Relaxed structures: Fm-3m NaH(100) on I4/mmm Sr4As2O(001)

10 cells of NaH(100) on 5 of Sr4As2O(001), with [021] along [2-10]; the film is strained by +1.7% and +1.7% in the plane and −0.4% along its normal. The learned potential PET-MAD placed the film on the substrate, for up to three pairs of terminations. DFT then relaxed up to 6 Å on each side of the interface, with the rest of the substrate held and the rest of the film rigid, and the same atoms of each slab alone.

The interface (30 As, 80 H, 80 Na, 15 O and 60 Sr atoms), relaxed in r2SCAN+rVV10:
265
Lattice="4.8388 9.6777 0 -9.6777 4.8388 0 0 0 56" pbc="T T F"
Sr 0.001 0.007 7.429
Sr -4.838 4.846 7.429
Sr 0.001 4.846 7.429
Sr -4.838 9.684 7.429
Sr 0.001 9.684 7.429
As -2.423 2.415 7.962
As -7.262 7.254 7.962
As -2.423 7.254 7.962
As 2.415 7.254 7.962
As -2.423 12.093 7.962
O -4.839 4.838 10.033
O 0 4.838 10.033
O -4.839 9.676 10.033
O 0 9.676 10.033
O 4.839 9.676 10.033
Sr -4.842 2.42 10.162
Sr -0.003 2.42 10.162
Sr -7.26 4.838 10.159
Sr -2.421 4.838 10.159
Sr 2.418 4.838 10.159
Sr -4.842 7.259 10.162
Sr -0.003 7.259 10.162
Sr -2.421 9.677 10.159
Sr 2.418 9.677 10.159
Sr -4.841 12.098 10.162
As -2.419 2.419 12.418
As -7.258 7.258 12.418
As -2.419 7.258 12.418
As 2.419 7.258 12.418
As -2.419 12.097 12.418
Sr 0 0 13.028
Sr -4.839 4.839 13.028
Sr 0 4.839 13.028
Sr -4.839 9.678 13.028
Sr 0 9.678 13.028
Sr -2.419 2.419 15.53
Sr -7.258 7.258 15.53
Sr -2.419 7.258 15.53
Sr 2.419 7.258 15.53
Sr -2.419 12.097 15.53
As 0 0 16.14
As -4.839 4.839 16.14
As 0 4.839 16.14
As -4.839 9.678 16.14
As 0 9.678 16.14
Sr -4.839 2.419 18.354
O -2.419 2.419 18.354
Sr 0 2.419 18.354
Sr -7.258 4.839 18.354
Sr -2.419 4.839 18.354
Sr 2.419 4.839 18.354
O -7.258 7.258 18.354
Sr -4.839 7.258 18.354
O -2.419 7.258 18.354
Sr 0 7.258 18.354
O 2.419 7.258 18.354
Sr -2.419 9.678 18.354
Sr 2.419 9.678 18.354
Sr -4.839 12.097 18.354
O -2.419 12.097 18.354
As 0 0 20.569
As -4.839 4.839 20.569
As 0 4.839 20.569
As -4.839 9.678 20.569
As 0 9.678 20.569
Sr -2.419 2.419 21.179
Sr -7.258 7.258 21.179
Sr -2.419 7.258 21.179
Sr 2.419 7.258 21.179
Sr -2.419 12.097 21.179
Sr 0 0 23.681
Sr -4.839 4.839 23.681
Sr 0 4.839 23.681
Sr -4.839 9.678 23.681
Sr 0 9.678 23.681
As -2.419 2.419 24.291
As -7.258 7.258 24.291
As -2.419 7.258 24.291
As 2.419 7.258 24.291
As -2.419 12.097 24.291
Sr -4.848 12.101 26.433
O -9.676 4.838 26.547
Sr -7.256 4.851 26.486
Sr -4.806 7.25 26.526
Sr -0.01 7.259 26.5
Sr -7.26 9.652 26.46
O -4.837 9.675 26.485
Sr -2.406 9.693 26.5
Sr 2.411 9.686 26.539
Sr -4.829 2.42 26.606
Sr -0.025 2.42 26.57
Sr -2.427 4.821 26.649
O 0.003 4.842 26.626
O 0.002 9.674 26.584
O -4.848 4.84 26.664
As 2.45 7.227 28.66
As -7.244 7.274 28.725
As -2.398 7.308 28.746
As -2.484 12.108 28.675
As -2.416 2.366 28.827
Sr -4.846 9.744 29.134
Sr -4.806 14.414 29.215
Sr 0.143 4.915 29.27
Sr -0.007 9.585 29.337
Sr -5.023 4.895 29.369
Na 3.052 7.175 31.598
H -4.943 9.832 31.62
Na -2.774 11.567 31.596
H 1.034 5.365 31.716
Na -3.3 7.753 31.661
Na -7.028 8.266 31.681
H -1.281 9.611 31.728
H -4.642 13.638 31.675
H -5.237 6.292 31.79
H 1.595 9.124 31.912
H -5.733 3.418 31.962
Na -7.404 5.204 32.044
Na -1.333 0.962 32.091
Na -0.191 7.429 32.064
H 0.706 2.152 32.169
Na 0.465 11.194 32.189
H -1.947 5.937 32.269
Na -0.726 3.975 32.356
Na -3.77 4.601 32.392
H -2.568 2.756 32.516
Na -4.943 9.946 34.12
H 3.227 7.025 34.156
H -6.861 8.477 34.248
H -3.039 11.46 34.164
H -3.47 8.052 34.27
Na -1.588 9.52 34.307
Na -4.543 13.335 34.278
H -1.133 0.705 34.441
Na 0.854 2.175 34.449
Na -5.964 3.234 34.424
H -7.387 5.117 34.358
Na 1.367 5.544 34.355
Na -5.402 6.609 34.364
H -0.098 7.537 34.373
Na 1.77 8.975 34.372
H -0.552 4.144 34.549
Na -2.019 6.126 34.51
H 0.3 10.946 34.458
Na -2.549 2.671 34.628
H -4.014 4.682 34.556
Na -1.093 0.765 36.783
H 0.843 2.217 36.783
H -2.544 2.701 36.783
H -5.931 3.185 36.783
Na -0.609 4.153 36.783
Na -3.996 4.637 36.783
Na -7.383 5.12 36.783
H 1.327 5.604 36.783
H -2.06 6.088 36.783
H -5.448 6.572 36.783
Na 3.262 7.056 36.783
Na -0.125 7.54 36.783
Na -3.512 8.024 36.783
Na -6.899 8.508 36.783
H 1.811 8.992 36.783
H -1.577 9.476 36.783
H -4.964 9.959 36.783
Na 0.359 10.927 36.783
Na -3.028 11.411 36.783
H -4.48 13.347 36.783
H -1.093 0.765 39.154
Na 0.843 2.217 39.154
Na -2.544 2.701 39.154
Na -5.931 3.185 39.154
H -0.609 4.153 39.154
H -3.996 4.637 39.154
H -7.383 5.12 39.154
Na 1.327 5.604 39.154
Na -2.06 6.088 39.154
Na -5.448 6.572 39.154
H 3.262 7.056 39.154
H -0.125 7.54 39.154
H -3.512 8.024 39.154
H -6.899 8.508 39.154
Na 1.811 8.992 39.154
Na -1.577 9.476 39.154
Na -4.964 9.959 39.154
H 0.359 10.927 39.154
H -3.028 11.411 39.154
Na -4.48 13.347 39.154
Na -1.093 0.765 41.524
H 0.843 2.217 41.524
H -2.544 2.701 41.524
H -5.931 3.185 41.524
Na -0.609 4.153 41.524
Na -3.996 4.637 41.524
Na -7.383 5.12 41.524
H 1.327 5.604 41.524
H -2.06 6.088 41.524
H -5.448 6.572 41.524
Na 3.262 7.056 41.524
Na -0.125 7.54 41.524
Na -3.512 8.024 41.524
Na -6.899 8.508 41.524
H 1.811 8.992 41.524
H -1.577 9.476 41.524
H -4.964 9.959 41.524
Na 0.359 10.927 41.524
Na -3.028 11.411 41.524
H -4.48 13.347 41.524
H -1.093 0.765 43.894
Na 0.843 2.217 43.894
Na -2.544 2.701 43.894
Na -5.931 3.185 43.894
H -0.609 4.153 43.894
H -3.996 4.637 43.894
H -7.383 5.12 43.894
Na 1.327 5.604 43.894
Na -2.06 6.088 43.894
Na -5.448 6.572 43.894
H 3.262 7.056 43.894
H -0.125 7.54 43.894
H -3.512 8.024 43.894
H -6.899 8.508 43.894
Na 1.811 8.992 43.894
Na -1.577 9.476 43.894
Na -4.964 9.959 43.894
H 0.359 10.927 43.894
H -3.028 11.411 43.894
Na -4.48 13.347 43.894
Na -1.083 0.772 46.258
H 0.844 2.224 46.252
H -2.543 2.708 46.252
H -5.93 3.192 46.252
Na -0.599 4.159 46.258
Na -3.986 4.643 46.258
Na -7.373 5.127 46.258
H 1.328 5.611 46.252
H -2.059 6.095 46.252
H -5.446 6.579 46.252
Na 3.272 7.062 46.258
Na -0.115 7.546 46.258
Na -3.502 8.03 46.258
Na -6.889 8.514 46.258
H 1.812 8.999 46.252
H -1.575 9.482 46.252
H -4.962 9.966 46.252
Na 0.369 10.934 46.258
Na -3.018 11.417 46.258
H -4.479 13.354 46.252
H -1.095 0.77 48.637
Na 0.845 2.217 48.615
Na -2.542 2.701 48.615
Na -5.929 3.184 48.615
H -0.611 4.157 48.637
H -3.998 4.641 48.637
H -7.385 5.125 48.637
Na 1.329 5.604 48.615
Na -2.058 6.088 48.615
Na -5.446 6.572 48.615
H 3.26 7.061 48.637
H -0.127 7.545 48.637
H -3.514 8.028 48.637
H -6.901 8.512 48.637
Na 1.813 8.991 48.615
Na -1.575 9.475 48.615
Na -4.962 9.959 48.615
H 0.357 10.932 48.637
H -3.03 11.416 48.637
Na -4.478 13.346 48.615

The strained slab of Fm-3m NaH(100) alone (80 H and 80 Na atoms), relaxed in r2SCAN+rVV10:
160
Lattice="4.8388 9.6777 0 -9.6777 4.8388 0 0 0 30.24" pbc="T T F"
Na -1.091 0.768 6.848
H 0.84 2.225 6.827
H -2.548 2.706 6.832
H -5.936 3.183 6.827
Na -0.612 4.164 6.849
Na -3.996 4.629 6.848
Na -7.382 5.117 6.848
H 1.326 5.615 6.831
H -2.058 6.081 6.833
H -5.449 6.569 6.829
Na 3.266 7.055 6.844
Na -0.124 7.54 6.844
Na -3.511 8.013 6.849
H 1.807 9.001 6.827
H -1.58 9.473 6.826
H -4.965 9.962 6.827
Na 0.362 10.927 6.843
Na -3.022 11.401 6.845
H -4.483 13.352 6.831
Na -6.901 8.509 6.851
H -1.096 0.77 9.21
Na 0.84 2.214 9.207
Na -2.546 2.695 9.21
Na -5.931 3.179 9.209
H -0.61 4.155 9.211
H -3.999 4.636 9.212
H -7.386 5.123 9.211
Na 1.328 5.603 9.211
Na -2.063 6.078 9.21
Na -5.45 6.567 9.209
H 3.26 7.057 9.212
H -0.131 7.544 9.213
H -3.516 8.022 9.21
H -6.902 8.511 9.21
Na 1.806 8.987 9.204
Na -1.576 9.466 9.211
Na -4.963 9.955 9.207
H 0.356 10.929 9.21
H -3.031 11.413 9.212
Na -4.48 13.342 9.208
Na -1.094 0.762 11.56
H 0.842 2.214 11.56
H -2.545 2.698 11.56
H -5.933 3.182 11.56
Na -0.61 4.149 11.56
Na -3.997 4.633 11.56
Na -7.384 5.117 11.56
H 1.326 5.601 11.56
H -2.062 6.085 11.56
H -5.449 6.569 11.56
Na 3.261 7.053 11.56
Na -0.126 7.537 11.56
Na -3.513 8.021 11.56
Na -6.9 8.505 11.56
H 1.809 8.988 11.56
H -1.578 9.472 11.56
H -4.965 9.956 11.56
Na 0.358 10.924 11.56
Na -3.029 11.408 11.56
H -4.481 13.343 11.56
H -1.094 0.762 13.931
Na 0.842 2.214 13.931
Na -2.545 2.698 13.931
Na -5.933 3.182 13.931
H -0.61 4.149 13.931
H -3.997 4.633 13.931
H -7.384 5.117 13.931
Na 1.326 5.601 13.931
Na -2.062 6.085 13.931
Na -5.449 6.569 13.931
H 3.261 7.053 13.931
H -0.126 7.537 13.931
H -3.513 8.021 13.931
H -6.9 8.505 13.931
Na 1.809 8.988 13.931
Na -1.578 9.472 13.931
Na -4.965 9.956 13.931
H 0.358 10.924 13.931
H -3.029 11.408 13.931
Na -4.481 13.343 13.931
Na -1.094 0.762 16.301
H 0.842 2.214 16.301
H -2.545 2.698 16.301
H -5.933 3.182 16.301
Na -0.61 4.149 16.301
Na -3.997 4.633 16.301
Na -7.384 5.117 16.301
H 1.326 5.601 16.301
H -2.062 6.085 16.301
H -5.449 6.569 16.301
Na 3.261 7.053 16.301
Na -0.126 7.537 16.301
Na -3.513 8.021 16.301
Na -6.9 8.505 16.301
H 1.809 8.988 16.301
H -1.578 9.472 16.301
H -4.965 9.956 16.301
Na 0.358 10.924 16.301
Na -3.029 11.408 16.301
H -4.481 13.343 16.301
H -1.094 0.762 18.672
Na 0.842 2.214 18.672
Na -2.545 2.698 18.672
Na -5.933 3.182 18.672
H -0.61 4.149 18.672
H -3.997 4.633 18.672
H -7.384 5.117 18.672
Na 1.326 5.601 18.672
Na -2.062 6.085 18.672
Na -5.449 6.569 18.672
H 3.261 7.053 18.672
H -0.126 7.537 18.672
H -3.513 8.021 18.672
H -6.9 8.505 18.672
Na 1.809 8.988 18.672
Na -1.578 9.472 18.672
Na -4.965 9.956 18.672
H 0.358 10.924 18.672
H -3.029 11.408 18.672
Na -4.481 13.343 18.672
Na -1.084 0.769 21.035
H 0.843 2.221 21.03
H -2.544 2.705 21.03
H -5.931 3.189 21.03
Na -0.6 4.156 21.035
Na -3.987 4.64 21.035
Na -7.374 5.124 21.035
H 1.327 5.608 21.03
H -2.06 6.092 21.03
H -5.448 6.576 21.03
Na 3.271 7.059 21.035
Na -0.116 7.543 21.035
Na -3.503 8.027 21.035
Na -6.89 8.511 21.035
H 1.811 8.995 21.03
H -1.576 9.479 21.03
H -4.964 9.963 21.03
Na 0.368 10.93 21.035
Na -3.019 11.414 21.035
H -4.48 13.35 21.03
H -1.096 0.767 23.414
Na 0.844 2.213 23.392
Na -2.543 2.697 23.392
Na -5.931 3.181 23.392
H -0.612 4.154 23.414
H -3.999 4.638 23.414
H -7.386 5.122 23.414
Na 1.328 5.601 23.392
Na -2.06 6.085 23.392
Na -5.447 6.569 23.392
H 3.259 7.058 23.414
H -0.128 7.541 23.414
H -3.515 8.025 23.414
H -6.902 8.509 23.414
Na 1.811 8.988 23.392
Na -1.576 9.472 23.392
Na -4.963 9.956 23.392
H 0.356 10.929 23.414
H -3.031 11.412 23.414
Na -4.479 13.343 23.392
